Relaxed structures from a DFT study of these cases:
- an O vacancy with 2 N in place of 2 O beside it near the interface of amorphous Al2O3 on amorphous InGaZnO4
- an O vacancy near the interface of amorphous Al2O3 on amorphous InGaZnO4

They can include metastable forms and reference structures, such as a clean host or a free molecule. Learned potentials proposed many of the starting structures, and made any amorphous part.

A periodic cell (Al52Ga20In20N2O155Zn20, charge +2, net moment 2 μB), relaxed in r2SCAN:
269
Lattice="11 0 0 0 11 0 0 0 25.6374" pbc="T T T"
O 0.274 9.942 0.223
Ga 8.265 3.75 0.35
O 7.569 9.507 0.27
O 5.551 7.161 0.391
In 2.552 3.952 0.509
Zn 6.975 0.295 0.728
Zn 3.587 0.552 0.689
Ga 5.67 5.33 1.04
O 8.902 5.351 1.07
In 3.516 7.511 1.111
O 1.361 7.747 1.138
In 9.422 9.12 1.075
O 5.973 3.288 1.18
In 10.918 6.151 1.185
O 3.821 5.381 1.343
O 3.138 2.224 1.639
O 9.104 2.665 1.613
O 3.348 9.822 1.584
O 0.437 0.977 1.74
Zn 10.998 2.895 1.662
Zn 1.469 9.7 1.832
O 0.921 4.487 2.178
O 5.818 0.333 2.356
O 8.785 10.654 2.443
O 9.648 7.552 2.522
Ga 5.809 2.165 2.578
O 6.368 5.646 2.809
Zn 8.411 5.857 2.944
Ga 10.365 0.331 3.084
O 4.318 7.72 3.073
Ga 2.858 2.046 3.434
Zn 8.866 2.907 3.513
O 0.392 9.751 3.475
In 4.271 9.905 3.483
O 1.069 6.727 3.683
O 7.169 2.127 3.83
O 4.6 2.728 3.885
Zn 4.98 4.748 3.931
Ga 10.754 7.992 3.949
Ga 1.345 4.888 3.972
In 7.37 10.963 4.141
O 2.91 0.384 4.152
O 9.351 4.599 4.219
O 1.636 3.024 4.34
Zn 2.884 7.137 4.267
In 6.026 7.367 4.328
O 10.12 1.504 4.477
O 6.016 9.432 4.47
O 3.207 5.211 4.576
O 7.938 6.942 4.958
Zn 1.594 10.213 5.017
O 2.955 8.858 5.101
O 8.793 10.098 5.434
Ga 5.715 2.476 5.498
O 6.154 4.29 5.495
Zn 0.153 2.962 5.652
O 10.683 8.147 5.743
O 0.856 4.916 5.896
In 8.27 5.038 5.916
O 6.581 0.946 5.955
O 5.039 6.833 6.136
In 2.811 4.088 6.403
In 9.784 0.567 6.462
O 4.156 2.38 6.61
In 8.701 8.284 6.568
Zn 0.281 6.547 6.713
O 0.837 10.773 6.719
In 3.846 8.315 6.918
O 9.745 2.647 7.022
Zn 2.752 0.93 7.099
O 1.523 2.554 7.177
O 9.39 6.319 7.333
O 4.121 10.401 7.341
Zn 5.633 5.381 7.36
O 1.737 7.672 7.589
O 7.42 4.446 7.734
O 7.01 8.829 7.696
In 6.293 10.84 7.653
Ga 0.808 9.285 7.851
O 8.393 0.448 8.091
O 3.979 4.523 8.125
In 8.062 2.584 8.446
O 10.075 9.013 8.476
Ga 4.37 2.683 8.595
O 6.062 1.913 8.691
In 0.231 3.098 8.745
Zn 8.486 5.583 8.958
O 4.169 8.279 9.004
O 3.3 1.144 9.109
O 5.935 6.027 9.297
O 1.914 9.744 9.343
Ga 3.859 10.167 9.298
O 10.925 1.19 9.517
In 6.297 8.104 9.508
O 9.419 3.907 9.574
Zn 2.234 7.588 9.567
O 5.712 10.384 9.787
In 9.34 10.967 9.878
Zn 1.609 0.537 10.03
O 1.587 3.952 10.062
Ga 9.977 7.908 10.05
Ga 4.56 5.233 10.225
O 8.322 7.088 10.189
O 4.431 3.366 10.436
O 0.464 6.924 10.355
Zn 6.134 1.274 10.561
O 8.127 1.593 10.574
O 3.135 6.389 10.789
O 9.977 9.453 11.092
Ga 2.764 3.048 11.216
In 9.086 3.156 11.557
In 1.134 5.38 11.636
O 6.074 8.156 11.635
O 2.174 1.379 11.654
O 3.606 9.34 11.66
Zn 7.177 6.331 11.813
Ga 4.332 7.403 11.95
O 5.265 5.707 12.02
Zn 5.498 9.993 12.199
O 5.454 0.946 12.284
O 10.895 3.578 12.348
O 8.073 4.738 12.433
O 2.668 4.175 12.667
Ga 10.271 9.524 12.915
O 10.447 0.388 13.061
Ga 1.161 1.173 13.113
Ga 2.521 9.176 13.158
Zn 4.354 4.647 13.449
O 0.743 8.49 13.475
O 0.407 5.746 13.649
O 3.444 7.585 13.552
O 8.804 8.791 13.608
O 7.938 2.15 13.671
Ga 6.076 1.795 13.76
O 5.915 3.624 14.023
Al 7.735 4.056 14.043
O 2.003 10.774 13.956
Al 0.107 4.043 14.097
O 6.166 10.096 14.17
O 0.846 2.38 14.417
Al 0.583 7.137 14.703
In 9.611 1.367 14.777
Ga 7.795 9.613 14.821
O 9.479 3.727 14.862
O 7.463 5.553 15.044
O 4.109 5.596 15.292
O 3.537 9.439 15.312
O 5.163 1.274 15.384
Al 3.775 7.484 15.362
Al 5.012 10.479 15.423
O 5.601 7.493 15.517
O 2.03 6.854 15.667
Al 2.075 10.415 15.724
O 10.192 7.372 15.818
O 3.096 3.373 15.933
Al 5.815 5.675 15.867
O 0.734 4.297 15.998
N 8.821 10.756 15.991
Al 2.493 5.09 16.098
Al 8.597 6.504 16.101
Al 1.473 2.526 16.165
O 8.045 8.281 16.326
O 2.314 0.987 16.39
O 0.598 9.649 16.373
Al 4.61 2.65 16.478
Al 9.835 9.11 16.544
O 10.691 1.947 16.644
Al 9.91 3.614 16.695
O 5.766 4.005 16.789
O 5.521 9.761 16.943
Al 6.376 8.113 17.004
O 8.144 2.658 17.058
O 8.963 5.087 17.173
Al 8.273 0.927 17.404
O 6.761 6.267 17.402
O 3.945 7.628 17.47
Al 7.338 4.181 17.596
O 2.783 10.151 17.797
O 2.519 5.245 17.891
Al 4.214 9.251 18.033
O 4.375 1.787 18.057
Al 1.086 9.575 18.133
Al 2.628 1.008 18.239
O 1.633 2.606 18.151
N 6.86 0.068 18.357
O 10.158 9.108 18.448
O 10.354 3.533 18.532
Al 2.772 6.856 18.526
O 1.365 7.924 18.631
Al 10.923 1.819 18.653
Al 1.212 4.308 18.733
O 0.892 0.22 18.83
O 9.381 0.821 18.775
O 6.653 8.36 18.758
O 0.152 5.723 18.974
Al 7.211 6.694 19.142
Al 9.47 5.012 19.248
O 7.531 4.621 19.325
O 8.955 6.809 19.268
Al 10.694 7.398 19.286
O 4.553 9.421 19.741
Al 9.476 10.312 19.663
Al 4.848 1.615 19.759
Al 6.365 9.812 19.86
O 3.229 0.835 20.09
O 3.502 6.723 20.15
O 1.915 4.23 20.419
O 6.018 6.316 20.39
O 0.436 1.939 20.471
O 5.882 2.87 20.509
O 8.028 9.979 20.489
Al 0.967 0.231 20.723
O 5.852 0.467 20.677
Al 6.192 4.603 20.817
O 1.886 9.666 20.756
O 9.754 4.73 20.985
O 0.014 7.484 21.029
Al 3.573 10.185 21.053
O 10.414 10.432 21.098
Al 2.929 5.449 21.202
Al 4.956 7.517 21.202
Al 1.276 2.998 21.533
O 6.203 8.79 21.542
Al 6.678 1.684 21.794
O 4.369 4.574 21.756
Al 1.554 8.167 21.794
Al 0.011 5.799 21.851
O 3.54 8.49 22.041
O 1.776 6.331 22.206
Al 7.63 9.618 22.166
O 8.291 2.396 22.253
O 7.179 4.867 22.329
Al 8.867 4.246 22.45
O 1.057 0.434 22.525
O 2.674 2.471 22.548
O 0.434 4.014 22.669
O 3.933 10.997 22.701
Al 10.609 10.27 22.891
O 7.04 0.136 22.971
Al 4.151 3.321 22.956
O 5.085 6.762 23.041
O 9.079 9.109 23.043
O 5.603 2.311 23.127
O 9.742 5.958 23.126
Al 2.506 0.858 23.311
O 0.742 8.87 23.294
Al 6.504 5.864 23.638
Al 4.119 8.122 23.667
Al 5.401 10.981 23.731
Al 9.252 7.485 23.802
Al 8.739 1.773 23.876
O 10.036 0.586 24.172
O 9.322 3.571 24.234
O 7.525 7.237 24.169
O 5.357 9.266 24.279
Al 0.101 3.966 24.367
O 4.079 3.501 24.705
O 2.81 8.043 24.776
O 2.183 0.535 24.967
Al 5.741 2.703 25.033
O 6.566 4.678 25.002
Al 1.019 8.404 25.031
O 7.522 2.005 25.171
O 0.988 5.193 25.23
Al 6.543 8.315 25.197
O 5.231 0.878 25.265
O 10.243 7.679 25.256
O 0.631 2.605 25.355
Al 0.475 0.769 25.507

A periodic cell (Al52Ga20In20N2O155Zn20, charge +3, net moment 1 μB), relaxed in r2SCAN:
269
Lattice="11 0 0 0 11 0 0 0 25.6374" pbc="T T T"
O 0.258 9.946 0.216
O 7.557 9.515 0.257
Ga 8.244 3.751 0.366
O 5.527 7.173 0.376
In 2.543 3.951 0.515
Zn 6.967 0.296 0.737
Zn 3.576 0.551 0.682
Ga 5.656 5.341 1.044
O 8.887 5.354 1.071
In 3.496 7.517 1.107
O 1.344 7.75 1.135
In 9.404 9.122 1.076
O 5.976 3.287 1.183
In 10.905 6.152 1.192
O 3.809 5.385 1.337
O 3.135 2.222 1.638
O 9.095 2.661 1.613
O 3.332 9.823 1.579
O 0.431 0.977 1.736
Zn 10.989 2.896 1.664
Zn 1.453 9.704 1.831
O 0.913 4.487 2.18
O 5.804 0.337 2.36
O 8.764 10.663 2.431
O 9.635 7.557 2.522
Ga 5.793 2.169 2.584
O 6.351 5.654 2.809
Zn 8.395 5.869 2.944
Ga 10.347 0.335 3.073
O 4.296 7.722 3.073
Ga 2.845 2.049 3.433
Zn 8.851 2.913 3.512
O 0.376 9.758 3.474
In 4.251 9.908 3.48
O 1.049 6.729 3.688
O 7.154 2.134 3.837
O 4.585 2.734 3.891
Zn 4.965 4.754 3.933
Ga 1.335 4.891 3.977
Ga 10.738 8.001 3.951
In 7.343 10.965 4.135
O 2.897 0.388 4.152
O 9.336 4.606 4.217
O 1.628 3.029 4.343
Zn 2.861 7.147 4.269
In 6.002 7.372 4.332
O 10.11 1.511 4.465
O 5.99 9.437 4.478
O 3.195 5.222 4.587
O 7.918 6.95 4.952
Zn 1.577 10.227 5.018
O 2.936 8.866 5.109
O 8.775 10.095 5.411
Ga 5.704 2.483 5.502
O 6.137 4.3 5.502
Zn 0.15 2.961 5.651
O 10.672 8.16 5.748
O 0.849 4.915 5.907
In 8.249 5.049 5.907
O 6.562 0.948 5.956
O 5.034 6.843 6.155
In 9.762 0.567 6.432
In 2.807 4.098 6.412
O 4.152 2.396 6.631
In 8.68 8.29 6.554
Zn 0.269 6.552 6.704
O 0.814 10.781 6.722
In 3.831 8.327 6.921
O 9.751 2.635 7.024
Zn 2.75 0.932 7.122
O 1.527 2.551 7.181
O 9.376 6.334 7.323
Zn 5.623 5.385 7.369
O 4.101 10.408 7.379
O 1.722 7.673 7.597
O 7.413 4.452 7.735
O 7.001 8.848 7.699
In 6.265 10.852 7.66
Ga 0.793 9.287 7.842
O 8.381 0.457 8.072
O 3.967 4.535 8.16
In 8.06 2.589 8.432
O 10.06 9.028 8.486
Ga 4.359 2.688 8.612
O 6.055 1.921 8.693
In 0.24 3.089 8.739
Zn 8.499 5.583 8.942
O 4.157 8.269 9.007
O 3.285 1.157 9.147
O 5.929 6.024 9.323
O 1.882 9.751 9.345
Ga 3.835 10.151 9.348
In 6.287 8.101 9.494
O 10.908 1.23 9.617
O 9.435 3.915 9.553
Zn 2.226 7.592 9.571
O 5.701 10.39 9.815
In 9.336 10.957 9.838
Ga 9.969 7.907 10.042
Zn 1.595 0.541 10.055
O 1.609 3.918 10.075
Ga 4.531 5.233 10.216
O 8.316 7.083 10.178
O 0.457 6.925 10.362
O 4.438 3.366 10.464
Zn 6.137 1.297 10.556
O 8.129 1.591 10.571
O 3.127 6.408 10.837
O 9.932 9.452 11.093
Ga 2.772 3.01 11.24
In 9.13 3.144 11.521
In 1.139 5.36 11.615
O 6.077 8.178 11.629
O 3.589 9.369 11.551
O 2.209 1.329 11.709
Zn 7.189 6.298 11.756
O 5.273 5.725 12.029
Ga 4.366 7.411 11.963
Zn 5.521 10.015 12.123
O 5.474 0.952 12.297
O 10.912 3.6 12.349
O 8.115 4.731 12.402
O 2.684 4.153 12.684
Ga 10.267 9.479 12.895
Ga 2.502 9.199 13.024
O 10.564 0.301 13.161
Ga 1.275 1.09 13.213
Zn 4.379 4.628 13.423
O 0.785 8.484 13.409
O 3.585 7.804 13.61
O 8.845 8.682 13.621
Ga 6.136 1.842 13.723
O 7.996 2.15 13.667
O 0.477 5.744 13.651
O 5.973 3.659 13.991
Al 7.792 4.074 14.016
O 2.209 10.707 14.049
Al 0.148 4.039 14.089
O 6.222 10.093 14.176
O 0.875 2.364 14.426
Al 0.66 7.151 14.666
In 9.645 1.34 14.783
Ga 7.83 9.528 14.805
O 9.508 3.751 14.858
O 7.495 5.588 15.011
O 4.161 5.645 15.27
O 5.226 1.343 15.37
Al 3.85 7.529 15.4
Al 5.118 10.592 15.399
O 2.099 6.9 15.646
O 5.668 7.558 15.574
O 3.756 9.505 15.677
Al 5.856 5.646 15.848
O 10.276 7.371 15.782
Al 2.173 10.4 15.837
O 3.113 3.403 15.921
O 0.756 4.307 15.999
Al 8.721 6.466 16.012
N 8.834 10.696 15.969
Al 2.525 5.12 16.087
Al 1.486 2.546 16.174
O 2.343 1.017 16.41
O 8.115 8.202 16.365
O 0.65 9.642 16.398
Al 4.61 2.67 16.48
Al 9.894 9.089 16.54
O 10.688 1.943 16.637
Al 9.911 3.607 16.686
O 5.784 3.989 16.751
O 8.094 2.599 17.049
O 8.95 5.073 17.137
Al 6.489 7.937 17.067
O 5.743 10.086 17.112
Al 8.191 0.851 17.344
O 6.706 6.175 17.451
O 4.004 7.643 17.492
Al 7.337 4.157 17.601
O 2.543 5.266 17.883
O 2.743 10.194 17.864
O 4.376 1.798 18.049
Al 4.185 9.296 17.961
N 6.614 10.773 18.011
O 1.612 2.624 18.151
Al 1.073 9.57 18.194
Al 2.605 1.049 18.269
O 10.177 9.081 18.448
O 10.297 3.511 18.522
Al 2.816 6.863 18.545
Al 10.848 1.808 18.649
O 1.387 7.902 18.63
O 9.265 0.773 18.739
Al 1.233 4.317 18.726
O 0.822 0.236 18.835
O 6.635 8.296 18.767
O 0.142 5.696 18.942
Al 7.216 6.611 19.187
O 7.54 4.601 19.334
Al 9.467 4.985 19.269
O 8.954 6.783 19.268
Al 10.699 7.367 19.279
Al 9.457 10.28 19.649
O 4.53 9.471 19.671
Al 4.841 1.626 19.753
Al 6.333 9.767 19.85
O 3.22 0.858 20.086
O 3.521 6.705 20.168
O 1.915 4.23 20.415
O 6.018 6.291 20.43
O 8.003 9.902 20.431
O 5.943 0.484 20.539
O 0.392 1.953 20.468
O 5.852 2.877 20.522
Al 0.913 0.243 20.728
O 1.841 9.671 20.716
Al 6.146 4.588 20.878
O 9.756 4.722 21
O 0.007 7.47 21.016
Al 3.536 10.174 21.017
O 10.362 10.449 21.099
Al 2.916 5.443 21.224
Al 4.944 7.479 21.241
Al 1.254 3.004 21.529
O 6.154 8.794 21.513
Al 6.687 1.668 21.771
O 4.356 4.571 21.785
Al 1.53 8.171 21.791
Al 0.002 5.799 21.875
O 3.51 8.5 22.018
Al 7.609 9.601 22.133
O 1.766 6.341 22.211
O 8.281 2.402 22.252
O 7.156 4.863 22.36
O 1.038 0.424 22.514
O 2.652 2.462 22.535
Al 8.849 4.257 22.464
O 3.926 0 22.654
O 0.445 4.032 22.677
O 7.011 0.122 22.908
Al 10.576 10.271 22.895
Al 4.135 3.292 22.962
O 5.057 6.777 23.042
O 9.052 9.105 23.026
O 5.582 2.267 23.11
O 9.717 5.966 23.125
Al 2.493 0.846 23.292
O 0.715 8.872 23.283
Al 5.388 0.009 23.707
Al 6.475 5.874 23.66
Al 4.09 8.154 23.66
Al 9.226 7.49 23.806
Al 8.745 1.797 23.879
O 10.024 0.59 24.165
O 9.319 3.579 24.232
O 7.496 7.251 24.16
O 5.34 9.286 24.256
Al 0.099 3.968 24.374
O 4.071 3.482 24.705
O 2.786 8.062 24.768
O 2.177 0.529 24.949
Al 5.731 2.695 25.042
O 6.544 4.687 25.012
Al 0.996 8.409 25.029
O 7.512 2.01 25.158
O 0.979 5.198 25.235
Al 6.517 8.335 25.189
O 5.225 0.874 25.262
O 10.222 7.685 25.253
O 0.628 2.603 25.353
Al 0.472 0.77 25.505

A periodic cell (Al52Ga20In20N2O155Zn20, charge +4), relaxed in r2SCAN:
269
Lattice="11 0 0 0 11 0 0 0 25.6374" pbc="T T T"
O 7.558 9.499 0.247
O 0.258 9.929 0.192
Ga 8.237 3.731 0.377
O 5.516 7.155 0.359
In 2.546 3.948 0.518
Zn 3.582 0.546 0.692
Zn 6.994 0.28 0.772
Ga 5.658 5.332 1.033
O 8.88 5.344 1.053
In 3.493 7.511 1.117
O 1.34 7.74 1.136
In 9.404 9.113 1.07
O 6 3.282 1.177
In 10.9 6.143 1.192
O 3.814 5.374 1.348
O 3.138 2.22 1.642
O 9.107 2.652 1.616
O 3.319 9.825 1.592
O 0.43 0.962 1.722
Zn 0.002 2.887 1.663
Zn 1.439 9.696 1.825
O 0.911 4.49 2.176
O 5.795 0.344 2.371
O 8.736 10.673 2.403
O 9.621 7.555 2.521
Ga 5.782 2.177 2.583
O 6.353 5.669 2.796
Zn 8.385 5.872 2.921
Ga 10.322 0.342 3.05
O 4.289 7.731 3.078
Ga 2.842 2.065 3.44
Zn 8.848 2.929 3.512
O 0.348 9.764 3.462
In 4.231 9.923 3.494
O 1.031 6.746 3.693
O 7.147 2.156 3.831
O 4.581 2.762 3.884
Zn 4.952 4.781 3.912
Ga 1.325 4.911 3.971
Ga 10.714 8.011 3.958
In 7.321 10.982 4.135
O 2.889 0.413 4.181
O 9.334 4.629 4.203
O 1.619 3.052 4.335
Zn 2.845 7.17 4.271
In 5.999 7.392 4.325
O 10.103 1.52 4.443
O 5.969 9.456 4.496
O 3.188 5.248 4.579
O 7.912 6.986 4.959
Zn 1.546 10.244 5.006
O 2.914 8.889 5.108
O 8.758 10.109 5.4
Ga 5.712 2.522 5.487
O 6.138 4.34 5.487
Zn 0.148 2.982 5.636
O 10.664 8.197 5.758
O 0.842 4.944 5.908
In 8.255 5.084 5.892
O 6.56 0.983 5.952
O 5.031 6.887 6.154
In 9.752 0.587 6.406
In 2.8 4.147 6.407
O 4.151 2.45 6.613
In 8.66 8.319 6.558
Zn 0.271 6.584 6.706
O 0.793 10.806 6.715
In 3.825 8.369 6.914
O 9.756 2.653 6.999
Zn 2.749 0.978 7.08
O 1.529 2.577 7.158
Zn 5.637 5.43 7.345
O 9.373 6.375 7.318
O 4.099 10.469 7.355
O 1.721 7.707 7.605
O 7.417 4.492 7.722
O 7.011 8.91 7.744
In 6.269 10.908 7.667
Ga 0.777 9.311 7.832
O 8.387 0.485 8.059
O 3.974 4.598 8.146
In 8.07 2.617 8.39
O 10.063 9.062 8.537
O 6.061 1.97 8.65
Ga 4.361 2.739 8.569
In 0.257 3.098 8.724
Zn 8.505 5.622 8.927
O 4.155 8.344 8.999
O 3.263 1.229 9.148
O 5.946 6.083 9.308
O 1.882 9.801 9.324
Ga 3.816 10.238 9.294
O 9.45 3.941 9.508
In 6.272 8.16 9.518
Zn 2.247 7.669 9.589
O 10.864 1.274 9.657
O 5.647 10.495 9.848
In 9.317 10.951 9.83
O 1.68 3.886 10.042
Zn 1.553 0.563 10.052
Ga 9.996 7.932 10.093
Ga 4.534 5.282 10.168
O 8.347 7.088 10.212
O 4.492 3.413 10.42
O 0.495 6.952 10.373
Zn 6.099 1.49 10.559
O 8.101 1.596 10.558
O 3.165 6.457 10.842
Ga 2.848 2.939 11.207
O 9.92 9.481 11.153
In 9.156 3.128 11.445
In 1.243 5.343 11.54
O 6.069 8.293 11.631
O 3.551 9.382 11.574
O 2.166 1.309 11.715
Zn 7.227 6.275 11.702
O 5.327 5.781 12.014
Ga 4.406 7.477 11.98
Zn 5.424 10.221 11.975
O 5.288 1.237 12.241
O 10.943 3.543 12.253
O 8.069 4.646 12.356
O 2.787 4.135 12.619
Ga 10.237 9.484 12.962
Ga 2.492 9.222 13.05
Ga 1.228 1.111 13.231
O 10.511 0.314 13.294
Zn 4.497 4.559 13.291
O 0.786 8.458 13.403
O 0.583 5.666 13.577
O 7.931 2.16 13.74
O 3.665 7.873 13.665
O 8.846 8.631 13.717
Ga 6.102 1.717 13.805
O 6.325 10.552 13.911
Al 0.161 3.987 13.954
Al 7.821 4.042 13.993
O 2.142 10.715 14.072
O 5.958 3.708 14.246
O 1.02 2.467 14.399
Al 0.702 7.073 14.586
Ga 7.678 9.512 14.731
O 9.57 3.781 14.813
In 9.49 1.292 14.893
O 7.499 5.603 14.937
Al 5.202 10.412 15.302
O 5.124 1.223 15.399
O 4.376 5.839 15.387
Al 3.765 7.581 15.455
O 2.123 6.824 15.603
O 6.063 8.761 15.621
O 10.364 7.198 15.709
O 3.705 9.521 15.689
Al 5.944 5.166 15.816
O 3.178 3.432 15.934
Al 2.131 10.415 15.855
Al 8.795 6.328 15.961
N 8.765 10.508 16.008
O 0.798 4.315 16.138
Al 2.614 5.125 16.107
Al 1.512 2.56 16.156
O 0.636 9.58 16.416
O 2.322 1.027 16.452
Al 4.578 2.52 16.527
Al 9.902 8.919 16.503
O 10.689 1.936 16.563
Al 10.095 3.678 16.649
O 8.338 7.943 16.569
O 7.922 2.245 16.945
O 5.819 3.764 16.918
Al 6.662 7.899 17.012
O 8.825 4.897 17.052
O 6.508 6.187 17.298
Al 8.205 0.62 17.398
O 4.05 7.68 17.401
O 5.584 10.463 17.36
Al 7.435 3.758 17.674
O 2.695 5.268 17.898
O 2.709 10.162 17.892
Al 4.175 9.311 17.985
O 4.272 1.766 18.127
N 6.583 10.686 18.127
O 1.534 2.632 18.177
Al 1.058 9.495 18.23
Al 2.53 1.01 18.307
O 9.962 3.33 18.488
Al 2.92 6.872 18.537
O 10.221 8.965 18.487
O 1.416 7.789 18.578
Al 10.781 1.774 18.685
Al 1.43 4.33 18.73
O 6.628 8.281 18.705
O 0.809 0.215 18.834
O 9.281 0.628 18.762
O 0.127 5.508 18.859
Al 7.175 6.472 19.057
O 8.939 6.635 19.196
Al 10.707 7.221 19.215
O 7.482 4.516 19.295
Al 9.438 4.854 19.296
O 4.515 9.394 19.703
Al 9.482 10.143 19.683
Al 4.764 1.597 19.814
Al 6.325 9.673 19.902
O 3.159 0.793 20.143
O 3.544 6.686 20.178
O 1.983 4.203 20.428
O 6.024 6.262 20.379
O 8.006 9.806 20.444
O 5.952 0.447 20.479
O 0.381 1.933 20.484
O 5.816 2.834 20.547
Al 0.917 0.211 20.728
O 1.804 9.591 20.664
Al 6.115 4.559 20.877
O 9.758 4.653 21.015
O 0.013 7.359 20.952
Al 3.491 10.098 21.04
O 10.367 10.414 21.122
Al 4.954 7.44 21.243
Al 2.937 5.438 21.26
Al 1.271 2.979 21.531
O 6.152 8.75 21.531
Al 6.687 1.637 21.776
O 4.371 4.553 21.803
Al 1.5 8.117 21.773
Al 0.002 5.744 21.891
O 3.489 8.468 22.023
O 1.767 6.315 22.223
Al 7.614 9.553 22.157
O 8.271 2.378 22.255
O 7.143 4.847 22.343
O 1.076 0.357 22.507
O 2.668 2.433 22.53
Al 8.826 4.232 22.476
O 3.94 10.966 22.646
O 0.485 4.023 22.678
O 6.99 0.086 22.874
Al 10.586 10.241 22.911
Al 4.142 3.267 22.977
O 5.048 6.753 23.027
O 9.057 9.08 23.046
O 5.58 2.23 23.116
O 9.708 5.941 23.119
Al 2.514 0.818 23.292
O 0.698 8.812 23.266
Al 6.469 5.855 23.655
Al 4.084 8.13 23.663
Al 5.39 10.985 23.72
Al 9.225 7.46 23.817
Al 8.765 1.79 23.882
O 10.042 0.581 24.149
O 7.489 7.234 24.148
O 9.332 3.563 24.218
O 5.34 9.261 24.249
Al 0.109 3.955 24.373
O 4.078 3.461 24.714
O 2.785 8.046 24.773
O 2.19 0.516 24.949
Al 5.741 2.671 25.047
O 6.543 4.669 24.998
Al 0.995 8.38 25.026
O 7.526 1.992 25.156
O 0.982 5.192 25.232
Al 6.517 8.317 25.189
O 5.237 0.852 25.272
O 0.637 2.592 25.348
O 10.221 7.66 25.259
Al 0.484 0.758 25.5
